Relaxed surfaces of Ti5NGa2 (I4/mmm)

Miller indices refer to the conventional cell with roughly a = 2.9 Å, c = 27.6 Å. A slab's termination, or an adsorbate's site, needn't be the most stable one. Unless it was free, the lattice is the bulk crystal's, which may come from another functional.

A (001) slab (2 Ga, 1 N and 5 Ti atoms), relaxed in r2SCAN with the first 4 atoms held:
8
Lattice="3.0545 0 0 0 3.0545 0 0 0 25.4742" pbc="T T F"
Ga 0 0 10.788
Ti 1.527 1.527 12.471
Ti 0 0 14.456
N 1.527 1.527 14.456
Ti 0 0 7.425
Ti 1.527 1.527 9.116
Ti 1.527 1.527 16.432
Ga 0 0 17.918
